Relaxed structures: P6/mmm ScB2(0001) on Fm-3m Al(111)

7 cells of ScB2(0001) on 9 of Al(111), with [1-540] along [10-1]; the film is strained by +1.5% and +1.5% in the plane and −0.3% along its normal. The learned potential PET-MAD placed the film on the substrate, for up to three pairs of terminations. DFT then relaxed up to 6 Å on each side of the interface, with the rest of the substrate held and the rest of the film rigid, and the same atoms of each slab alone.

The strained slab of P6/mmm ScB2(0001) alone (56 B and 28 Sc atoms), relaxed in r2SCAN+rVV10:
84
Lattice="8.4381 0 0 -4.219 7.3076 0 0 0 25.6" pbc="T T F"
B 6.846 0.353 6.778
B 5.039 0.701 6.779
B 1.422 1.396 6.778
B -0.384 1.745 6.779
B 4.435 2.44 6.778
B 2.629 2.79 6.779
B -0.99 3.484 6.778
B 5.642 3.833 6.779
B 2.025 4.529 6.779
B 0.218 4.876 6.778
B 5.038 5.572 6.778
B 3.232 5.921 6.779
B -0.386 6.616 6.779
B -2.193 6.965 6.779
Sc 0.217 0.005 8.326
Sc 3.231 1.049 8.326
Sc 6.244 2.093 8.326
Sc 0.82 3.137 8.326
Sc 3.834 4.181 8.326
Sc -1.591 5.225 8.326
Sc 1.423 6.269 8.326
B 6.849 0.351 10.157
B 5.038 0.703 10.157
B 1.424 1.395 10.157
B -0.387 1.747 10.157
B 4.438 2.439 10.157
B 2.627 2.791 10.157
B -0.987 3.483 10.157
B 5.64 3.834 10.157
B 2.027 4.527 10.157
B 0.216 4.878 10.157
B 5.04 5.571 10.157
B 3.23 5.922 10.157
B -0.384 6.615 10.157
B -2.195 6.966 10.157
Sc 0.217 0.005 11.879
Sc 3.231 1.049 11.879
Sc 6.245 2.093 11.879
Sc 0.82 3.137 11.879
Sc 3.834 4.181 11.879
Sc -1.591 5.225 11.879
Sc 1.423 6.269 11.879
B 6.847 0.353 13.638
B 5.039 0.701 13.638
B 1.423 1.397 13.638
B -0.385 1.745 13.638
B 4.436 2.441 13.638
B 2.628 2.789 13.638
B -0.988 3.485 13.638
B 5.642 3.833 13.638
B 2.026 4.529 13.638
B 0.217 4.877 13.638
B 5.039 5.573 13.638
B 3.231 5.921 13.638
B -0.385 6.617 13.638
B -2.193 6.965 13.638
Sc 0.217 0.007 15.384
Sc 3.231 1.051 15.384
Sc 6.244 2.095 15.384
Sc 0.82 3.139 15.384
Sc 3.833 4.183 15.384
Sc -1.591 5.227 15.384
Sc 1.422 6.271 15.384
B 6.845 0.351 17.164
B 5.036 0.7 17.166
B 1.42 1.395 17.164
B -0.388 1.744 17.166
B 4.434 2.439 17.164
B 2.625 2.788 17.166
B -0.991 3.483 17.164
B 5.639 3.832 17.166
B 2.023 4.527 17.164
B 0.214 4.875 17.166
B 5.037 5.571 17.164
B 3.228 5.919 17.166
B -0.388 6.615 17.164
B -2.196 6.963 17.166
Sc 0.213 0.007 18.858
Sc 3.227 1.052 18.858
Sc 6.241 2.095 18.858
Sc 0.816 3.139 18.858
Sc 3.83 4.183 18.858
Sc -1.595 5.227 18.858
Sc 1.419 6.271 18.858

The interface (54 Al, 56 B and 28 Sc atoms), relaxed in r2SCAN+rVV10:
138
Lattice="8.4381 0 0 -4.219 7.3076 0 0 0 40.32" pbc="T T F"
Al 1.405 0.803 7.115
Al 4.217 0.803 7.115
Al 7.03 0.803 7.115
Al -0.002 3.239 7.115
Al 2.811 3.239 7.115
Al 5.624 3.239 7.115
Al -1.408 5.675 7.115
Al 1.405 5.675 7.115
Al 4.217 5.675 7.115
Al 0.002 1.62 9.433
Al 2.814 1.62 9.433
Al 5.627 1.62 9.433
Al -1.405 4.056 9.433
Al 1.408 4.056 9.433
Al 4.221 4.056 9.433
Al -2.811 6.492 9.433
Al 0.002 6.492 9.433
Al 2.814 6.492 9.433
Al 0 0 11.73
Al 2.813 0 11.73
Al 5.625 0 11.73
Al -1.406 2.436 11.73
Al 1.406 2.436 11.73
Al 4.219 2.436 11.73
Al -2.813 4.872 11.73
Al 0 4.872 11.73
Al 2.813 4.872 11.73
Al 1.406 0.812 14.026
Al 4.219 0.812 14.026
Al 7.032 0.812 14.026
Al 0 3.248 14.026
Al 2.813 3.248 14.026
Al 5.625 3.248 14.026
Al -1.406 5.684 14.026
Al 1.406 5.684 14.026
Al 4.219 5.684 14.026
Al 0.02 1.609 16.341
Al 2.805 1.597 16.294
Al 5.633 1.599 16.321
Al -1.349 4.019 16.293
Al 1.443 4.064 16.331
Al 4.255 4.059 16.26
Al -2.771 6.471 16.328
Al 0.024 6.477 16.337
Al 2.842 6.516 16.311
Al 3.997 2.491 18.469
Al -2.662 4.627 18.516
Al 3.056 5.082 18.558
Al 0.207 0.035 18.673
Al 5.573 0.01 18.678
Al 6.959 2.225 18.652
Al 1.316 2.564 18.653
Al 0.094 4.885 18.684
Al -1.396 7.268 18.673
Sc 7.156 0.2 21.133
Sc 1.756 1.227 21.145
Sc 4.836 2.259 21.119
Sc -0.649 3.369 21.128
Sc 2.285 4.32 21.127
Sc -3.108 5.506 21.122
Sc -0.058 6.464 21.167
B 5.367 0.547 22.821
B 3.561 0.904 22.821
B -0.064 1.599 22.824
B 6.579 1.953 22.816
B 2.967 2.631 22.809
B 1.139 2.977 22.821
B 5.96 3.698 22.805
B 4.155 4.029 22.799
B 0.537 4.725 22.826
B -1.282 5.082 22.82
B 3.539 5.76 22.808
B 1.747 6.109 22.826
B -1.87 6.819 22.827
B -3.69 7.172 22.822
Sc 7.17 0.204 24.592
Sc 1.746 1.248 24.596
Sc 4.759 2.295 24.588
Sc -0.669 3.337 24.594
Sc 2.35 4.376 24.591
Sc -3.081 5.424 24.589
Sc -0.063 6.467 24.595
B 5.361 0.552 26.337
B 3.553 0.9 26.337
B -0.063 1.596 26.337
B 6.566 1.944 26.337
B 2.95 2.64 26.337
B 1.142 2.988 26.337
B 5.964 3.684 26.337
B 4.156 4.032 26.337
B 0.539 4.728 26.337
B -1.269 5.076 26.337
B 3.553 5.772 26.337
B 1.745 6.12 26.337
B -1.872 6.816 26.337
B -3.68 7.164 26.337
Sc 7.169 0.204 28.096
Sc 1.745 1.248 28.096
Sc 4.758 2.292 28.096
Sc -0.666 3.336 28.096
Sc 2.347 4.38 28.096
Sc -3.077 5.424 28.096
Sc -0.064 6.468 28.096
B 5.363 0.549 29.837
B 3.553 0.897 29.837
B -0.062 1.593 29.837
B 6.567 1.941 29.837
B 2.952 2.637 29.837
B 1.143 2.985 29.837
B 5.966 3.68 29.837
B 4.156 4.029 29.837
B 0.541 4.725 29.837
B -1.268 5.073 29.837
B 3.555 5.768 29.837
B 1.745 6.117 29.837
B -1.87 6.812 29.837
B -3.679 7.161 29.837
Sc 7.168 0.201 31.64
Sc 1.744 1.244 31.64
Sc 4.757 2.288 31.64
Sc -0.667 3.332 31.64
Sc 2.346 4.376 31.64
Sc -3.078 5.42 31.64
Sc -0.065 6.464 31.64
B 5.359 0.546 33.231
B 3.552 0.897 33.233
B -0.065 1.59 33.231
B 6.566 1.941 33.233
B 2.949 2.634 33.231
B 1.142 2.985 33.233
B 5.962 3.678 33.231
B 4.155 4.029 33.233
B 0.538 4.722 33.231
B -1.269 5.073 33.233
B 3.551 5.766 33.231
B 1.744 6.117 33.233
B -1.873 6.81 33.231
B -3.68 7.161 33.233

The strained slab of P6/mmm ScB2(0001) alone (56 B and 28 Sc atoms), relaxed in r2SCAN+rVV10:
84
Lattice="8.4381 0 0 -4.219 7.3076 0 0 0 25.6" pbc="T T F"
Sc 7.158 0.212 6.742
Sc 1.732 1.255 6.743
Sc 4.747 2.299 6.745
Sc -0.677 3.343 6.743
Sc 2.335 4.388 6.745
Sc -3.088 5.433 6.744
Sc -0.075 6.475 6.743
B 5.351 0.556 8.437
B 3.542 0.904 8.435
B -0.073 1.6 8.437
B 6.556 1.948 8.435
B 2.94 2.644 8.437
B 1.131 2.992 8.435
B 5.954 3.689 8.437
B 4.145 4.036 8.435
B 0.529 4.732 8.436
B -1.28 5.08 8.435
B 3.543 5.776 8.437
B 1.734 6.124 8.435
B -1.881 6.82 8.437
B -3.691 7.168 8.435
Sc 7.161 0.212 10.219
Sc 1.736 1.255 10.219
Sc 4.75 2.299 10.219
Sc -0.674 3.344 10.218
Sc 2.34 4.387 10.219
Sc -3.085 5.431 10.219
Sc -0.072 6.475 10.219
B 5.354 0.558 11.963
B 3.546 0.906 11.963
B -0.07 1.602 11.963
B 6.559 1.95 11.963
B 2.943 2.646 11.963
B 1.135 2.994 11.963
B 5.957 3.69 11.963
B 4.149 4.038 11.963
B 0.532 4.734 11.963
B -1.276 5.082 11.963
B 3.546 5.778 11.963
B 1.738 6.126 11.963
B -1.879 6.822 11.963
B -3.687 7.17 11.963
Sc 7.162 0.21 13.721
Sc 1.738 1.254 13.721
Sc 4.751 2.298 13.721
Sc -0.673 3.342 13.721
Sc 2.341 4.386 13.721
Sc -3.084 5.43 13.721
Sc -0.07 6.474 13.721
B 5.356 0.555 15.463
B 3.547 0.903 15.463
B -0.068 1.599 15.463
B 6.56 1.947 15.463
B 2.945 2.643 15.463
B 1.136 2.991 15.463
B 5.959 3.687 15.463
B 4.149 4.035 15.463
B 0.534 4.731 15.463
B -1.275 5.079 15.463
B 3.548 5.775 15.463
B 1.738 6.123 15.463
B -1.877 6.819 15.463
B -3.686 7.167 15.463
Sc 7.161 0.207 17.265
Sc 1.737 1.251 17.265
Sc 4.75 2.295 17.265
Sc -0.674 3.338 17.265
Sc 2.339 4.382 17.265
Sc -3.085 5.426 17.265
Sc -0.071 6.47 17.265
B 5.353 0.552 18.857
B 3.546 0.903 18.858
B -0.072 1.596 18.857
B 6.559 1.947 18.858
B 2.942 2.64 18.857
B 1.135 2.991 18.858
B 5.955 3.684 18.857
B 4.148 4.035 18.858
B 0.531 4.728 18.857
B -1.276 5.079 18.858
B 3.544 5.772 18.857
B 1.737 6.123 18.858
B -1.88 6.816 18.857
B -3.687 7.167 18.858
